Relaxed point defects in SnMnFe2 (Cmcm)

Each is one defect in a periodic cell, named by the atoms that it adds and removes. Nearby atoms may have rearranged, and its site needn't be the most stable one. Unless it was free, the lattice is the bulk crystal's, which may come from another functional.

One interstitial H atom (Fe8HMn4Sn4, net moment 33.8 μB), relaxed in r2SCAN with the lattice free:
17
Lattice="5.4293 0 0 0 9.7525 0.0292 -2.7146 -14.6154 4.3809" pbc="T T T"
H 2.715 4.861 0.069
Sn 2.715 -1.623 1.133
Mn 0 -1.707 1.151
Fe 1.214 0.667 1.159
Fe 4.216 0.667 1.159
Mn 2.715 3.221 1.174
Sn 0 3.257 1.18
Fe 1.474 5.567 1.219
Fe 3.956 5.567 1.219
Fe -1.24 -10.461 3.301
Fe 1.241 -10.461 3.301
Sn 2.715 -8.151 3.339
Mn 0 -8.115 3.345
Fe -1.501 -5.561 3.36
Fe 1.501 -5.561 3.36
Sn 0 -3.271 3.387
Mn 2.715 -3.187 3.368
